Relaxed surfaces of MnCo5Ga2 (R-3m)

Miller indices refer to the conventional cell with roughly a = 4.0 Å, c = 19.8 Å. A slab's termination, or an adsorbate's site, needn't be the most stable one. Unless it was free, the lattice is the bulk crystal's, which may come from another functional.

A (11-20) slab (30 Co, 12 Ga and 6 Mn atoms, net moment 65.6 μB), relaxed in r2SCAN:
48
Lattice="6.9702 0 0 -2.3264 6.5753 0 0 0 24.3471" pbc="T T F"
Ga 4.727 1.609 7.041
Ga -0.083 4.967 7.041
Mn 0 0 7.105
Co 0.069 2.551 7.089
Co 4.575 4.025 7.089
Co 2.405 0.877 7.227
Co 2.239 5.699 7.227
Co 2.322 3.288 7.285
Co 5.751 0.793 9.117
Mn -1.163 3.288 9.121
Co -1.108 5.782 9.117
Co 3.485 0 9.19
Ga 1.078 1.64 9.162
Co 3.443 2.424 9.153
Co 1.201 4.151 9.153
Ga 3.566 4.935 9.162
Mn 0 0 11.158
Co 2.371 0.855 11.182
Ga 4.721 1.648 11.164
Co 0.049 2.498 11.16
Co 2.322 3.288 11.172
Co 4.595 4.078 11.16
Ga -0.077 4.927 11.164
Co 2.273 5.72 11.182
Co 3.485 0 13.175
Co 5.758 0.79 13.187
Ga 1.086 1.639 13.183
Co 3.437 2.433 13.165
Mn -1.163 3.288 13.189
Co 1.207 4.143 13.165
Ga 3.558 4.936 13.183
Co -1.114 5.785 13.187
Mn 0 0 15.226
Co 2.364 0.864 15.195
Ga 4.729 1.648 15.186
Co 0.056 2.494 15.23
Co 2.322 3.288 15.157
Co 4.588 4.081 15.23
Ga -0.085 4.927 15.186
Co 2.279 5.712 15.195
Co 3.485 0 17.062
Co 3.402 2.411 17.12
Co 1.242 4.164 17.12
Mn -1.163 3.288 17.242
Co 5.738 0.737 17.259
Ga 1.08 1.679 17.306
Ga 3.564 4.896 17.306
Co -1.094 5.838 17.259

A (01-18) slab (30 Co, 12 Ga and 6 Mn atoms, net moment 64 μB), relaxed in r2SCAN:
48
Lattice="4.0268 0 0 0 11.3869 0 0 0 24.449" pbc="T T F"
Ga 2.013 5.736 7.028
Co 0 1.344 7.138
Mn 2.013 2.878 7.163
Co 0 9.865 7.196
Ga 2.013 11.343 7.162
Co 0 4.396 7.279
Co 0 7.135 7.327
Co 2.013 8.504 7.336
Ga 0 2.795 9.123
Co 2.013 1.441 9.206
Co 2.013 4.298 9.216
Co 0 5.68 9.25
Co 2.013 7.049 9.174
Co 2.013 9.933 9.161
Mn 0 11.383 9.175
Ga 0 8.57 9.298
Co 2.013 2.822 11.197
Co 0 4.194 11.179
Co 0 7.074 11.199
Mn 2.013 8.541 11.227
Ga 2.013 11.362 11.156
Co 0 1.447 11.256
Ga 2.013 5.694 11.272
Co 0 10.008 11.271
Co 2.013 1.373 13.193
Co 2.013 4.199 13.178
Mn 0 5.667 13.222
Co 2.013 7.133 13.25
Ga 0 8.514 13.177
Ga 0 2.845 13.293
Co 2.013 10.013 13.27
Co 0 11.385 13.252
Co 0 1.379 15.243
Ga 2.013 5.638 15.151
Co 2.013 8.528 15.199
Co 0 9.91 15.233
Ga 2.013 0.026 15.326
Mn 2.013 2.825 15.274
Co 0 4.275 15.288
Co 0 7.159 15.275
Co 0 5.703 17.113
Co 2.013 7.073 17.122
Co 2.013 9.811 17.17
Co 2.013 1.477 17.311
Ga 0 2.864 17.287
Co 2.013 4.342 17.253
Mn 0 11.33 17.286
Ga 0 8.472 17.421

A (01-15) slab (40 Co, 16 Ga and 8 Mn atoms, net moment 87.4 μB), relaxed in r2SCAN with the first 24 atoms held:
64
Lattice="8.0537 0 0 2.0134 8.7728 0 0 0 24.7285" pbc="T T F"
Ga 2.013 7.892 10.736
Ga 6.04 7.892 10.736
Co 4.027 6.414 10.981
Co 8.054 6.414 10.981
Co 2.013 5.072 11.346
Co 6.04 5.072 11.346
Co 4.027 3.73 11.71
Co 8.054 3.73 11.71
Ga 2.013 2.253 11.955
Ga 6.04 2.253 11.955
Co 4.027 0.96 12.364
Co 8.054 0.96 12.364
Mn 4.027 8.304 12.652
Mn 8.054 8.304 12.652
Co 2.013 6.874 12.939
Co 6.04 6.874 12.939
Ga 4.027 5.582 13.348
Ga 8.054 5.582 13.348
Co 2.013 4.104 13.593
Co 6.04 4.104 13.593
Co 4.027 2.762 13.958
Co 8.054 2.762 13.958
Co 2.013 1.42 14.323
Co 6.04 1.42 14.323
Mn 2.012 4.134 7.43
Mn 6.035 4.144 7.433
Co 8.063 5.745 7.368
Co 8.04 2.716 7.709
Co 4.033 2.535 7.772
Ga 1.966 1.335 8.039
Ga 6.084 1.322 8.049
Co 2.028 8.644 8.386
Co 6.02 8.701 8.379
Co 4.03 7.347 8.838
Co 8.044 7.495 8.852
Co 1.955 6.073 9.025
Co 6.101 6.082 9.03
Ga 4.026 4.642 9.223
Ga 8.052 4.511 9.401
Co 2.049 3.27 9.728
Co 6.003 3.272 9.732
Mn 8.058 1.844 10.009
Mn 4.022 1.834 10.051
Co 2.014 0.411 10.3
Co 6.041 0.47 10.367
Ga 2.011 8.708 14.516
Ga 6.042 8.703 14.55
Co 4.011 7.411 14.953
Co 8.068 7.409 14.952
Mn 6.04 6.016 15.183
Mn 2.011 5.929 15.365
Co 4.114 4.524 15.67
Co 7.966 4.519 15.658
Ga 2.012 3.275 16.033
Co 3.989 1.776 16.139
Co 8.092 1.755 16.12
Ga 6.046 3.099 16.128
Co 2.034 0.402 16.447
Co 6 0.413 16.448
Co 2.001 7.991 16.815
Co 6.029 7.849 16.875
Ga 3.914 6.533 17.215
Ga 8.14 6.522 17.204
Co 6.021 5.231 17.386

A (0001) slab (10 Co, 4 Ga and 2 Mn atoms, net moment 21.7 μB), relaxed in r2SCAN with the first 6 atoms held:
16
Lattice="4.0268 0 0 -2.0134 3.4874 0 0 0 26.4775" pbc="T T F"
Co 0 2.325 11.239
Co 0 0 12.003
Co 2.013 1.162 12.766
Ga 0 2.325 13.711
Co 0 0 14.408
Mn 2.013 1.162 15.288
Ga 0 0 7.179
Co 2.013 1.162 7.803
Mn 0 2.325 8.697
Co 0 0 9.605
Ga 2.013 1.162 10.304
Co 0 2.325 16.152
Ga 0 0 16.842
Co 2.013 1.162 18.024
Co 0 2.325 18.489
Co 0 0 19.234
